Relaxed point defects in CaBaSi (P4/nmm)

Each is one defect in a periodic cell, named by the atoms that it adds and removes. Nearby atoms may have rearranged, and its site needn't be the most stable one. Unless it was free, the lattice is the bulk crystal's, which may come from another functional.

One Si vacancy (Ba16Ca16Si15, charge +3, atomic moments summing to 0.2 μB), loosely relaxed in r2SCAN+rVV10:
47
Lattice="0 10.0633 -7.8916 10.0633 0 -7.8916 -10.0633 0 -7.8916" pbc="T T T"
Ba -1.437 8.632 -20.807
Ba 1.258 6.385 -18.682
Si -1.249 3.763 -17.482
Si -6.296 8.815 -17.481
Si -1.232 8.83 -17.516
Si 3.754 8.825 -17.508
Ca 1.262 3.87 -15.889
Ca -1.255 6.307 -15.793
Ca 3.771 6.307 -15.783
Ca -3.753 8.809 -15.79
Ca 6.271 8.809 -15.781
Ca 1.26 8.792 -15.75
Si 1.251 6.225 -14.063
Si -3.774 6.289 -14.036
Si 6.29 6.29 -14.017
Ba -6.294 3.772 -12.884
Ba -1.447 3.961 -12.908
Ba 3.951 3.954 -12.917
Ba -6.104 8.621 -12.911
Ba -1.254 8.811 -12.883
Ba 3.77 8.807 -12.888
Ba -3.676 1.255 -10.792
Ba 6.193 1.255 -10.792
Ba 1.259 6.193 -10.79
Ba 1.259 1.257 -10.75
Ba -3.768 6.286 -10.71
Ba 6.294 6.287 -10.712
Si 3.749 3.749 -9.624
Si -6.287 3.772 -9.58
Si -1.233 3.752 -9.617
Si -1.259 8.805 -9.58
Ca -6.193 1.261 -7.993
Ca 8.709 1.254 -7.996
Ca 1.256 8.71 -7.996
Ca -1.27 1.258 -7.86
Ca 3.785 1.257 -7.859
Ca -3.754 3.77 -7.89
Ca 1.258 3.787 -7.856
Ca 6.271 3.771 -7.9
Ca -1.254 6.271 -7.89
Ca 3.772 6.271 -7.901
Si -3.835 1.253 -6.171
Si 1.258 1.258 -6.184
Si 6.352 1.265 -6.171
Si 1.264 6.355 -6.172
Ba -1.258 3.774 -4.994
Ba 1.261 1.257 -2.956

One Ba vacancy (Ba15Ca16Si16, charge -2), relaxed in r2SCAN+rVV10:
47
Lattice="0 10.0633 -7.8916 10.0633 0 -7.8916 -10.0633 0 -7.8916" pbc="T T T"
Ba -1.056 9.013 -20.653
Ba 1.239 6.213 -18.65
Si -1.244 3.755 -17.544
Si -6.307 8.823 -17.544
Si -1.384 8.681 -17.445
Si 3.899 8.677 -17.427
Ca 1.253 8.861 -15.989
Ca 1.253 3.763 -15.797
Ca -3.735 3.791 -15.727
Ca -1.279 6.248 -15.726
Ca 3.787 6.239 -15.737
Ca -6.276 6.331 -15.73
Ca -3.817 8.787 -15.724
Ca 6.334 8.789 -15.731
Si 1.254 1.257 -14.135
Si 1.253 6.302 -14.069
Si -3.779 6.289 -14.038
Si 6.284 6.289 -14.025
Ba -6.316 3.752 -12.995
Ba -1.238 8.838 -13
Ba 3.759 8.811 -13.001
Ba -1.083 3.586 -12.754
Ba 3.562 3.571 -12.764
Ba -6.478 8.991 -12.754
Ba -3.853 1.232 -10.765
Ba 6.358 1.273 -10.764
Ba -3.77 6.288 -10.752
Ba 1.267 6.358 -10.753
Ba 6.29 6.287 -10.748
Si -6.312 3.75 -9.651
Si -1.241 8.826 -9.652
Si 3.894 3.895 -9.553
Si -1.387 3.901 -9.537
Ca -1.204 1.258 -8.099
Ca 3.713 1.257 -8.096
Ca 1.255 3.72 -8.095
Ca -6.303 1.256 -7.904
Ca 8.813 1.258 -7.907
Ca 1.257 8.815 -7.909
Ca -3.823 3.79 -7.842
Ca -1.278 6.336 -7.841
Si -3.765 1.257 -6.178
Si 1.254 1.26 -6.212
Si 6.275 1.26 -6.179
Si 1.256 6.279 -6.176
Ba -1.257 3.768 -5.115
Ba 1.262 1.255 -2.875

One Ca vacancy (Ba16Ca15Si16, charge -2), loosely relaxed in r2SCAN+rVV10:
47
Lattice="0 10.0633 -7.8916 10.0633 0 -7.8916 -10.0633 0 -7.8916" pbc="T T T"
Ba -1.258 8.842 -20.782
Ba 1.297 6.298 -18.672
Si -1.21 3.761 -17.463
Si -1.305 8.816 -17.467
Si 3.777 8.821 -17.526
Ca -1.249 1.254 -15.761
Ca 1.368 3.666 -15.785
Ca -3.765 3.783 -15.787
Ca -1.259 6.29 -15.785
Ca 3.776 6.281 -15.818
Ca 1.251 8.797 -15.789
Ca 6.302 8.795 -15.782
Ca -8.701 8.91 -15.788
Ca -3.88 8.913 -15.782
Si 1.27 6.244 -14.106
Si 6.278 6.248 -14.105
Si -3.787 6.337 -14.105
Si 1.12 1.257 -13.913
Ba 3.77 3.546 -13.013
Ba -6.291 3.852 -12.995
Ba 3.776 8.731 -12.989
Ba -6.282 9.041 -13.01
Ba -1.271 3.734 -12.887
Ba -1.246 8.85 -12.889
Ba -3.797 6.288 -10.79
Ba 1.288 6.286 -10.786
Ba 6.257 6.277 -10.784
Ba -4.004 1.247 -10.668
Ba 1.194 1.262 -10.685
Ba 6.36 1.251 -10.687
Si -6.283 3.907 -9.768
Si 3.774 8.669 -9.766
Si -1.3 3.763 -9.573
Si 3.777 3.757 -9.636
Si -1.217 8.814 -9.575
Ca -1.264 1.259 -7.869
Ca 3.775 1.258 -7.892
Ca -3.878 3.669 -7.893
Ca 1.25 3.784 -7.896
Ca -1.258 6.289 -7.894
Ca 3.772 6.296 -7.925
Si 1.272 1.257 -6.152
Si 6.278 1.26 -6.154
Si 1.269 6.332 -6.214
Si -3.635 1.262 -6.021
Ba -1.263 3.742 -4.989
Ba 1.498 1.265 -2.765

One interstitial Si atom (Ba16Ca16Si17, charge +2), loosely relaxed in r2SCAN+rVV10:
49
Lattice="0 10.0633 -7.8916 10.0633 0 -7.8916 -10.0633 0 -7.8916" pbc="T T T"
Ba -1.172 8.806 -20.787
Ba 1.145 6.176 -18.607
Si -6.272 8.66 -17.597
Si -1.183 3.78 -17.479
Si -1.336 8.793 -17.477
Si 3.789 8.867 -17.408
Ca -3.729 3.751 -15.798
Ca 1.362 3.804 -15.763
Ca 3.762 6.377 -15.811
Ca -3.88 8.77 -15.757
Ca 1.213 8.825 -15.799
Ca 6.344 8.825 -15.757
Ca -1.258 6.287 -15.733
Si 1.589 1.214 -14.169
Si -3.756 6.258 -14.038
Si 1.241 6.315 -14.038
Si 6.313 6.316 -14.029
Si 3.773 1.255 -13.27
Ba -6.285 3.706 -12.932
Ba -1.254 3.831 -12.874
Ba -1.27 8.739 -12.881
Ba 3.774 8.868 -12.939
Ba 3.83 4.384 -12.738
Ba -6.344 8.189 -12.743
Ba -3.636 1.239 -10.84
Ba 6.001 1.222 -10.77
Ba 1.551 1.288 -10.767
Ba -3.715 6.268 -10.735
Ba 1.211 6.299 -10.725
Ba 6.402 6.388 -10.721
Si -6.303 3.916 -9.703
Si -1.32 3.78 -9.577
Si -1.196 8.794 -9.578
Si 3.761 3.709 -9.516
Ca -6.29 1.256 -8.364
Ca -1.306 1.256 -7.957
Ca 8.853 1.255 -7.956
Ca -3.867 3.835 -7.934
Ca 1.204 3.752 -7.869
Ca 3.786 6.198 -7.916
Ca -1.258 6.287 -7.853
Ca 1.354 8.738 -7.935
Ca 3.773 1.256 -7.749
Si -4.107 1.298 -6.277
Si 1.143 1.247 -6.181
Si 6.404 1.269 -6.181
Si 1.233 6.258 -6.135
Ba -1.349 3.775 -5.004
Ba 1.125 1.267 -2.939

One interstitial Si atom (Ba16Ca16Si17, charge +4), relaxed in r2SCAN+rVV10:
49
Lattice="0 10.0633 -7.8916 10.0633 0 -7.8916 -10.0633 0 -7.8916" pbc="T T T"
Ba -1.296 8.741 -20.77
Ba 1.205 6.253 -18.693
Si 3.775 9.17 -17.858
Si -6.295 8.711 -17.489
Si -1.092 3.74 -17.446
Si -1.425 8.843 -17.443
Ca 3.775 6.522 -15.985
Ca -1.261 6.291 -15.788
Ca 1.158 8.903 -15.84
Ca 6.395 8.913 -15.833
Ca 1.363 3.88 -15.738
Ca -8.709 8.703 -15.738
Ca -3.885 8.702 -15.73
Ca -1.02 1.255 -15.582
Si -3.822 6.131 -14.131
Si 1.298 6.452 -14.129
Si 6.252 6.452 -14.128
Si 1.599 1.26 -13.716
Ba 3.765 4.239 -13.094
Ba -6.301 8.373 -13.076
Ba -6.29 3.745 -12.873
Ba -1.293 3.835 -12.878
Ba -1.235 8.738 -12.883
Ba 3.769 8.837 -12.88
Si 3.808 1.284 -11.757
Ba -3.816 1.25 -10.799
Ba -3.71 6.269 -10.804
Ba 1.191 6.295 -10.799
Ba 6.343 6.311 -10.803
Ba 0.771 1.247 -10.612
Ba 6.816 1.25 -10.593
Si 3.799 3.374 -9.996
Si -1.414 3.729 -9.55
Si -6.279 3.868 -9.596
Si -1.096 8.837 -9.554
Ca 3.774 6.064 -8.087
Ca 6.391 3.675 -7.952
Ca -6.295 1.261 -7.911
Ca 3.778 1.251 -7.872
Ca 1.158 3.658 -7.948
Ca -1.256 6.285 -7.895
Ca -3.871 3.875 -7.841
Ca -1.487 1.259 -7.694
Si 1.164 1.25 -6.189
Si 6.387 1.269 -6.191
Si 1.3 6.124 -6.239
Si -4.153 1.275 -5.785
Ba -1.233 3.841 -4.984
Ba 1.308 1.259 -2.898

One interstitial Si atom (Ba16Ca16Si17, charge -2), loosely relaxed in r2SCAN+rVV10:
49
Lattice="0 10.0633 -7.8916 10.0633 0 -7.8916 -10.0633 0 -7.8916" pbc="T T T"
Ba -1.261 8.816 -20.906
Ba 1.226 6.228 -18.646
Si -1.172 3.878 -17.518
Si -1.265 8.788 -17.511
Si 3.782 8.794 -17.543
Si -6.179 8.89 -17.52
Ca 3.803 6.278 -15.852
Ca 1.281 8.839 -15.86
Ca 6.28 8.811 -15.829
Ca -1.202 6.305 -15.662
Ca -3.755 8.855 -15.667
Ca 1.381 3.77 -15.62
Si 0.891 0.881 -14.378
Si -3.773 6.286 -14.137
Si 1.331 6.438 -14.125
Si 6.362 6.366 -14.095
Si 2.271 2.282 -13.227
Ba -1.14 3.435 -12.993
Ba -6.159 3.915 -13.015
Ba -6.633 8.929 -12.99
Ba 3.709 8.751 -12.911
Ba -1.12 8.956 -12.925
Ba 4.261 4.305 -12.548
Ba 5.836 1.196 -10.942
Ba 1.171 5.856 -10.936
Ba -3.702 6.354 -10.889
Ba -3.836 1.23 -10.755
Ba 6.528 6.52 -10.703
Ba 1.293 1.298 -10.532
Si -6.283 3.775 -9.706
Si -1.352 8.702 -9.71
Si -1.273 3.779 -9.647
Si 3.752 3.755 -9.393
Ca 8.675 1.222 -8.247
Ca 1.229 8.672 -8.243
Ca -1.225 1.275 -7.972
Ca 6.339 3.797 -7.955
Ca 3.797 6.339 -7.954
Ca -3.789 3.801 -7.95
Ca -1.255 6.278 -7.929
Ca 3.807 1.26 -7.781
Ca 1.259 3.809 -7.783
Ca -6.29 1.378 -7.719
Si -3.624 1.32 -6.235
Si 1.259 1.262 -6.183
Si 6.336 1.264 -6.198
Si 1.263 6.333 -6.194
Ba -1.318 3.707 -5.015
Ba 1.445 1.434 -2.876

One interstitial Si atom (Ba16Ca16Si17, charge +1, atomic moments summing to 0.3 μB), relaxed in r2SCAN+rVV10:
49
Lattice="0 10.0633 -7.8916 10.0633 0 -7.8916 -10.0633 0 -7.8916" pbc="T T T"
Ba -1.156 8.8 -20.787
Ba 1.171 6.192 -18.614
Si -6.282 8.675 -17.597
Si -1.182 3.784 -17.489
Si -1.334 8.79 -17.487
Si 3.782 8.867 -17.391
Ca 1.357 3.816 -15.76
Ca 3.771 6.37 -15.811
Ca -8.703 8.759 -15.791
Ca -3.873 8.759 -15.759
Ca 1.205 8.83 -15.811
Ca 6.344 8.828 -15.768
Ca -1.259 6.287 -15.741
Si 1.533 1.262 -14.162
Si -3.757 6.234 -14.04
Si 1.24 6.341 -14.042
Si 6.309 6.323 -14.033
Si 3.775 1.251 -13.28
Ba -6.268 3.741 -12.948
Ba -1.214 3.773 -12.893
Ba -1.303 8.801 -12.897
Ba 3.749 8.831 -12.948
Ba 3.774 4.338 -12.732
Ba -6.295 8.233 -12.726
Ba -3.653 1.228 -10.832
Ba 5.993 1.239 -10.774
Ba 1.561 1.269 -10.773
Ba -3.69 6.247 -10.716
Ba 1.182 6.322 -10.719
Ba 6.38 6.376 -10.722
Si -6.297 3.902 -9.706
Si -1.327 3.787 -9.586
Si -1.186 8.788 -9.587
Si 3.767 3.708 -9.502
Ca -6.29 1.257 -8.336
Ca -1.336 1.256 -7.955
Ca 8.882 1.254 -7.953
Ca 1.204 3.748 -7.876
Ca 6.342 3.746 -7.919
Ca -3.873 3.817 -7.902
Ca 3.776 6.204 -7.919
Ca -1.258 6.288 -7.856
Ca 3.773 1.256 -7.738
Si -4.047 1.253 -6.272
Si 1.132 1.251 -6.185
Si 6.413 1.263 -6.183
Si 1.236 6.253 -6.141
Ba -1.361 3.778 -5.006
Ba 1.14 1.273 -2.942

One interstitial Si atom (Ba16Ca16Si17, charge -1, atomic moments summing to 0.3 μB), relaxed in r2SCAN+rVV10:
49
Lattice="0 10.0633 -7.8916 10.0633 0 -7.8916 -10.0633 0 -7.8916" pbc="T T T"
Ba -1.263 8.81 -20.889
Ba 1.235 6.238 -18.675
Si -1.186 3.874 -17.515
Si -1.262 8.8 -17.508
Si 3.775 8.795 -17.549
Si -6.182 8.889 -17.524
Ca 1.278 8.824 -15.852
Ca 3.805 6.274 -15.843
Ca 6.272 8.807 -15.814
Ca 1.364 3.798 -15.724
Ca -1.213 6.311 -15.675
Ca -3.758 8.866 -15.688
Si 0.905 0.901 -14.372
Si -3.78 6.31 -14.12
Si 1.326 6.397 -14.111
Si 6.36 6.373 -14.085
Si 2.196 2.383 -13.282
Ba -1.183 3.483 -12.973
Ba -6.147 3.904 -13.027
Ba -6.531 8.845 -12.996
Ba 3.71 8.762 -12.908
Ba -1.147 8.907 -12.912
Ba 4.286 4.323 -12.548
Ba 5.934 1.166 -10.89
Ba 1.163 5.884 -10.907
Ba -3.699 6.316 -10.864
Ba -3.827 1.236 -10.763
Ba 6.551 6.527 -10.71
Ba 1.297 1.287 -10.547
Si -6.271 3.782 -9.723
Si -1.362 8.711 -9.7
Si -1.275 3.778 -9.634
Si 3.753 3.741 -9.402
Ca 8.681 1.221 -8.223
Ca 1.23 8.685 -8.247
Ca -1.239 1.272 -7.953
Ca 6.334 3.802 -7.95
Ca 3.801 6.331 -7.978
Ca -3.794 3.798 -7.926
Ca -1.261 6.28 -7.912
Ca 3.799 1.254 -7.789
Ca 1.257 3.807 -7.783
Ca -6.308 1.385 -7.731
Si -3.663 1.318 -6.205
Si 1.246 1.25 -6.182
Si 6.339 1.264 -6.201
Si 1.267 6.36 -6.209
Ba -1.299 3.68 -5.012
Ba 1.445 1.406 -2.895

Si in place of one Ba atom (Ba15Ca16Si17, charge -2), relaxed in r2SCAN+rVV10:
48
Lattice="0 10.0633 -7.8916 10.0633 0 -7.8916 -10.0633 0 -7.8916" pbc="T T T"
Ba -1.002 9.105 -20.693
Ba 1.497 6.219 -18.698
Si -1.209 3.845 -17.558
Si -6.288 8.749 -17.585
Si 3.946 8.629 -17.469
Si -1.433 9.098 -17.391
Ca 1.259 9.14 -16.17
Ca -1.205 6.39 -15.85
Ca -3.661 3.832 -15.762
Ca 1.26 3.803 -15.826
Ca 6.402 8.73 -15.766
Ca -6.269 6.286 -15.666
Ca 3.791 6.27 -15.675
Ca -3.881 8.845 -15.674
Si 1.261 1.241 -14.316
Si -3.687 6.324 -14.109
Si 1.255 6.33 -14.1
Si 6.368 6.259 -14.07
Ba -6.289 3.596 -13.062
Ba 3.783 8.938 -13.061
Ba -1.111 8.544 -12.935
Ba 3.538 3.431 -12.764
Ba -1.002 3.477 -12.804
Ba -6.514 9.104 -12.778
Ba 6.522 1.243 -10.809
Ba -3.783 1.257 -10.784
Ba -3.843 6.195 -10.839
Ba 1.528 6.311 -10.794
Ba 6.208 6.376 -10.794
Si -0.419 1.257 -10.254
Si -6.306 3.812 -9.694
Si -1.222 8.724 -9.671
Si 3.944 3.93 -9.583
Si -1.444 3.48 -9.497
Ca 1.255 3.425 -8.255
Ca 3.836 1.25 -8.217
Ca -6.341 1.251 -8.058
Ca 8.832 1.25 -7.996
Ca -1.211 6.177 -7.963
Ca 1.26 8.753 -7.956
Ca -3.887 3.742 -7.789
Ca -1.316 1.256 -7.433
Si 6.306 1.251 -6.283
Si 1.245 6.227 -6.221
Si 1.4 1.238 -6.105
Si -4.003 1.263 -6.096
Ba -1.186 4.042 -5.045
Ba 1.233 1.248 -2.865

Si in place of one Ba atom (Ba15Ca16Si17, charge -4), relaxed in r2SCAN+rVV10:
48
Lattice="0 10.0633 -7.8916 10.0633 0 -7.8916 -10.0633 0 -7.8916" pbc="T T T"
Ba -1.264 8.805 -20.769
Ba 3.295 9.586 -20.368
Ba 1.253 6.257 -18.678
Si -1.322 3.76 -17.568
Si -6.297 8.741 -17.57
Si -1.399 8.664 -17.49
Si 3.87 8.566 -17.377
Ca 1.229 8.866 -15.994
Ca 1.188 3.751 -15.908
Ca 6.29 8.743 -15.814
Ca -1.275 6.217 -15.699
Ca 3.772 6.207 -15.729
Ca -3.843 8.788 -15.696
Ca -3.693 3.75 -15.534
Ca -6.315 6.369 -15.534
Si 1.21 1.209 -14.441
Si -3.761 6.304 -14.081
Si 1.252 6.29 -14.089
Si 6.288 6.288 -13.99
Ba 3.747 3.741 -13.097
Ba -6.456 3.611 -12.989
Ba 3.737 8.793 -13.028
Ba -1.297 8.771 -12.926
Ba -0.47 3.279 -12.459
Ba -3.853 6.202 -10.858
Ba -3.805 1.245 -10.796
Ba 6.121 1.462 -10.76
Ba 1.462 6.107 -10.756
Ba 6.269 6.266 -10.653
Si 2.478 2.475 -10.611
Si -6.328 3.734 -9.667
Si -1.283 8.783 -9.644
Si -1.496 3.871 -9.48
Si 3.958 3.957 -9.466
Ca -1.198 1.229 -8.104
Ca 3.62 1.204 -8.134
Ca 1.206 3.617 -8.133
Ca -6.313 1.188 -8.016
Ca 8.718 1.228 -7.966
Ca 1.23 8.719 -7.972
Ca -1.321 6.293 -7.926
Ca -3.857 3.772 -7.839
Si 6.223 1.146 -6.176
Si -3.773 1.255 -6.2
Si 1.144 6.225 -6.175
Si 1.213 1.215 -6.143
Ba -1.277 3.745 -5.128
Ba 1.145 1.15 -2.809

Si in place of one Ba atom (Ba15Ca16Si17, charge -1, atomic moments summing to 0.3 μB), relaxed in r2SCAN+rVV10:
48
Lattice="0 10.0633 -7.8916 10.0633 0 -7.8916 -10.0633 0 -7.8916" pbc="T T T"
Ba -1.041 9.093 -20.718
Ba 1.519 6.225 -18.703
Si -1.19 3.843 -17.562
Si -6.26 8.756 -17.593
Si 3.946 8.637 -17.469
Si -1.398 9.137 -17.365
Ca 1.29 9.075 -16.096
Ca -1.2 6.376 -15.859
Ca -3.657 3.826 -15.784
Ca 1.275 3.809 -15.836
Ca 6.41 8.737 -15.774
Ca -6.252 6.294 -15.674
Ca 3.814 6.26 -15.683
Ca -3.872 8.84 -15.657
Si 1.255 1.247 -14.287
Si -3.662 6.305 -14.11
Si 1.263 6.346 -14.116
Si 6.391 6.259 -14.082
Ba -6.288 3.638 -13.067
Ba 3.762 8.895 -13.072
Ba -1.135 8.547 -12.925
Ba 3.532 3.444 -12.767
Ba -1.066 3.486 -12.83
Ba -6.523 9.111 -12.772
Ba -3.914 1.241 -10.807
Ba 6.52 1.248 -10.804
Ba -3.856 6.237 -10.832
Ba 1.51 6.309 -10.803
Ba 6.2 6.344 -10.81
Si -0.622 1.248 -10.317
Si -6.27 3.803 -9.699
Si -1.201 8.717 -9.67
Si 3.932 3.92 -9.583
Si -1.391 3.44 -9.481
Ca 3.864 1.246 -8.186
Ca 1.29 3.486 -8.19
Ca 8.843 1.249 -8.013
Ca -6.342 1.252 -8.039
Ca -1.201 6.189 -7.965
Ca 1.278 8.755 -7.959
Ca -3.87 3.73 -7.774
Ca -1.318 1.259 -7.402
Si 6.33 1.254 -6.282
Si 1.26 6.229 -6.227
Si 1.422 1.24 -6.131
Si -4.003 1.257 -6.089
Ba -1.171 4.049 -5.033
Ba 1.214 1.259 -2.889

Si in place of one Ba atom (Ba15Ca16Si17, charge -3, atomic moments summing to 0.3 μB), relaxed in r2SCAN+rVV10:
48
Lattice="0 10.0633 -7.8916 10.0633 0 -7.8916 -10.0633 0 -7.8916" pbc="T T T"
Ba -1.216 8.847 -20.752
Ba 3.317 9.5 -20.433
Ba 1.254 6.241 -18.685
Si -1.331 3.751 -17.563
Si -6.306 8.732 -17.564
Si -1.401 8.663 -17.493
Si 3.886 8.608 -17.392
Ca 1.234 8.889 -16.021
Ca 1.199 3.751 -15.901
Ca 6.3 8.743 -15.786
Ca -1.276 6.214 -15.71
Ca 3.772 6.222 -15.746
Ca -3.846 8.789 -15.706
Ca -3.711 3.753 -15.559
Ca -6.31 6.351 -15.56
Si 1.211 1.207 -14.422
Si -3.766 6.299 -14.092
Si 1.255 6.281 -14.089
Si 6.28 6.28 -14.002
Ba 3.737 3.738 -13.052
Ba -6.436 3.627 -12.96
Ba -1.277 8.781 -12.967
Ba 3.727 8.776 -13.012
Ba -0.55 3.303 -12.525
Ba -3.827 6.229 -10.859
Ba -3.817 1.241 -10.797
Ba 6.215 1.36 -10.759
Ba 1.372 6.191 -10.76
Ba 6.281 6.279 -10.68
Si 2.389 2.416 -10.516
Si -6.321 3.742 -9.665
Si -1.286 8.782 -9.666
Si -1.452 3.886 -9.496
Si 3.912 3.915 -9.516
Ca -1.178 1.235 -8.126
Ca 3.632 1.207 -8.063
Ca -6.313 1.199 -8.012
Ca 8.722 1.23 -7.958
Ca 1.205 3.634 -8.049
Ca 1.232 8.723 -7.965
Ca -3.84 3.773 -7.856
Ca -1.32 6.304 -7.899
Si 6.231 1.164 -6.175
Si -3.784 1.259 -6.197
Si 1.164 6.234 -6.174
Si 1.205 1.207 -6.126
Ba -1.294 3.738 -5.115
Ba 1.144 1.147 -2.822

Si in place of one Ca atom (Ba16Ca15Si17, charge -2), relaxed in r2SCAN+rVV10:
48
Lattice="0 10.0633 -7.8916 10.0633 0 -7.8916 -10.0633 0 -7.8916" pbc="T T T"
Ba -1.301 8.813 -20.797
Ba 1.189 6.39 -18.717
Si 3.791 8.701 -17.56
Si -1.259 8.804 -17.516
Si -1.315 3.787 -17.447
Si -6.355 9.207 -17.341
Ca 1.196 3.749 -15.811
Ca -3.823 3.823 -15.765
Ca 3.763 6.195 -15.769
Ca -1.298 6.326 -15.768
Ca -6.3 6.385 -15.766
Ca 1.3 8.785 -15.8
Ca 6.244 8.762 -15.748
Ca -3.805 9.038 -15.75
Si 1.372 1.254 -14.224
Si 6.258 6.193 -14.107
Si 1.247 6.276 -14.101
Si -3.812 6.361 -14.091
Ba 3.82 3.527 -13.103
Ba -6.203 9.135 -13.112
Ba -1.317 3.748 -12.907
Ba -6.309 3.77 -12.866
Ba -1.176 8.877 -12.892
Ba 3.763 8.783 -12.836
Ba 1.201 1.274 -10.878
Ba -3.814 1.228 -10.783
Ba 1.19 6.154 -10.818
Ba 6.293 6.262 -10.807
Ba -3.72 6.373 -10.767
Ba 6.334 1.292 -10.664
Si 3.758 3.865 -9.676
Si -1.287 3.775 -9.617
Si -1.31 8.771 -9.574
Si -6.405 3.392 -9.456
Si -6.602 1.271 -8.136
Ca 3.784 1.251 -7.984
Ca -1.135 1.259 -7.923
Ca 8.751 1.25 -7.888
Ca -3.846 3.503 -7.862
Ca 1.291 3.789 -7.894
Ca -1.288 6.242 -7.866
Ca 1.213 8.825 -7.93
Si 1.363 1.26 -6.23
Si 6.25 1.257 -6.187
Si 1.272 6.302 -6.224
Si -3.362 1.247 -5.917
Ba -1.263 3.754 -4.977
Ba 1.233 1.261 -2.876

Si in place of one Ca atom (Ba16Ca15Si17, charge -1, atomic moments summing to 0.3 μB), relaxed in r2SCAN+rVV10:
48
Lattice="0 10.0633 -7.8916 10.0633 0 -7.8916 -10.0633 0 -7.8916" pbc="T T T"
Ba -1.318 8.741 -20.831
Ba 1.195 6.415 -18.717
Si 3.797 8.698 -17.551
Si -1.278 8.823 -17.54
Si -1.307 3.788 -17.448
Si -6.366 9.185 -17.338
Ca -3.822 3.81 -15.77
Ca 1.206 3.78 -15.81
Ca 3.76 6.204 -15.76
Ca -1.293 6.339 -15.789
Ca -6.3 6.37 -15.762
Ca 1.292 8.79 -15.813
Ca 6.255 8.772 -15.749
Ca -3.812 9.029 -15.744
Si 1.516 1.259 -14.304
Si 6.262 6.206 -14.095
Si -3.8 6.345 -14.076
Si 1.245 6.287 -14.093
Ba 3.848 3.542 -13.07
Ba -6.176 9.138 -13.082
Ba -6.347 3.812 -12.873
Ba -1.38 3.827 -12.949
Ba 3.731 8.786 -12.872
Ba -1.212 8.871 -12.896
Ba 1.23 1.279 -10.918
Ba 1.179 6.169 -10.798
Ba 6.29 6.255 -10.797
Ba -3.761 6.382 -10.754
Ba -3.831 1.22 -10.742
Ba 6.308 1.291 -10.669
Si 3.758 3.858 -9.665
Si -1.286 3.751 -9.635
Si -1.293 8.768 -9.565
Si -6.395 3.372 -9.456
Si -6.613 1.255 -8.142
Ca 3.794 1.249 -7.973
Ca -1.133 1.258 -7.916
Ca 8.782 1.252 -7.881
Ca 1.288 3.772 -7.898
Ca -1.288 6.223 -7.878
Ca 1.224 8.798 -7.917
Ca -3.841 3.512 -7.844
Si 1.375 1.242 -6.212
Si 6.291 1.257 -6.168
Si 1.265 6.278 -6.211
Si -3.386 1.246 -5.926
Ba -1.262 3.767 -4.973
Ba 1.183 1.277 -2.86

Ba in place of one Si atom (Ba17Ca16Si15, charge +2), loosely relaxed in r2SCAN+rVV10:
48
Lattice="0 10.0633 -7.8916 10.0633 0 -7.8916 -10.0633 0 -7.8916" pbc="T T T"
Ba -1.264 8.783 -20.863
Ba 1.306 6.53 -18.774
Si -1.405 3.766 -17.613
Si 3.676 8.77 -17.481
Si -1.298 8.774 -17.338
Ca 1.231 3.833 -16.282
Ca 6.294 8.813 -15.886
Ca 3.773 6.239 -15.815
Ca -1.283 6.183 -15.744
Ca -3.89 8.767 -15.746
Ca 1.214 8.602 -15.588
Si 1.293 5.866 -14.069
Si -3.827 6.217 -14.062
Si 6.407 6.422 -14.06
Ba 2.273 2.01 -13.306
Ba -6.303 3.747 -12.99
Ba -1.407 3.871 -12.893
Ba -6.16 8.568 -12.888
Ba -1.376 8.701 -12.862
Ba 3.918 8.912 -12.95
Ba 4.299 4.552 -12.571
Ba -3.518 1.299 -10.888
Ba 6.19 1.28 -10.803
Ba -3.814 6.196 -10.753
Ba 1.216 6.208 -10.786
Ba 6.547 6.539 -10.635
Ba 1.065 1.117 -10.171
Si -6.238 3.833 -9.764
Si 3.766 8.608 -9.752
Si -1.252 8.8 -9.652
Si 3.627 3.625 -9.563
Si -1.332 3.683 -9.564
Ca -6.209 1.198 -8.479
Ca 8.808 1.271 -8.014
Ca 6.216 3.727 -7.962
Ca 3.727 6.189 -7.965
Ca -1.264 6.296 -7.983
Ca 1.287 8.804 -8.017
Ca -3.869 3.763 -7.866
Ca 3.752 1.196 -7.848
Ca 1.187 3.756 -7.834
Ca -1.489 1.219 -7.678
Si 1.148 1.161 -6.255
Si 6.339 1.223 -6.243
Si -4.26 1.253 -6.183
Si 1.218 6.334 -6.241
Ba -1.201 3.95 -5.037
Ba 1.123 1.152 -3.033

Ba in place of one Si atom (Ba17Ca16Si15, charge +4), loosely relaxed in r2SCAN+rVV10:
48
Lattice="0 10.0633 -7.8916 10.0633 0 -7.8916 -10.0633 0 -7.8916" pbc="T T T"
Ba -1.304 8.094 -20.927
Ba 1.352 6.237 -18.702
Si -1.276 8.873 -17.687
Si -1.201 3.795 -17.527
Si -6.354 8.802 -17.502
Si 3.914 8.829 -17.506
Ca -1.24 6.398 -15.966
Ca 1.292 8.85 -15.923
Ca -3.676 3.782 -15.805
Ca 1.226 3.852 -15.775
Ca 3.801 6.29 -15.816
Ca -3.762 8.856 -15.838
Ca 6.369 8.795 -15.71
Si 6.331 6.147 -14.128
Si -3.769 6.388 -14.109
Si 1.262 6.369 -14.134
Ba 4.02 3.91 -12.99
Ba -1.382 4.484 -12.996
Ba -6.145 8.63 -12.962
Ba -6.202 3.854 -12.932
Ba 3.636 8.721 -12.948
Ba -1.165 8.878 -12.917
Ba -1.055 1.263 -11.968
Ba 6.398 1.209 -10.792
Ba 1.372 6.168 -10.813
Ba 6.241 6.288 -10.771
Ba -4.273 1.142 -10.746
Ba 2.026 1.299 -10.726
Ba -3.796 6.368 -10.707
Si -1.174 3.688 -9.766
Si -6.368 3.731 -9.583
Si 3.897 3.75 -9.621
Si -1.246 8.771 -9.598
Ca -1.219 6.159 -8.059
Ca -1.232 1.242 -7.967
Ca 8.81 1.252 -7.995
Ca -3.746 3.682 -8.036
Ca 1.234 8.697 -7.963
Ca 1.314 3.7 -7.921
Ca 3.798 6.267 -7.936
Ca -6.363 1.235 -7.83
Ca 3.924 1.25 -7.745
Si 1.306 1.215 -6.23
Si -3.834 1.26 -6.211
Si 1.283 6.209 -6.232
Si 6.449 1.282 -6.108
Ba -1.254 3.667 -5.05
Ba 1.254 1.306 -2.932
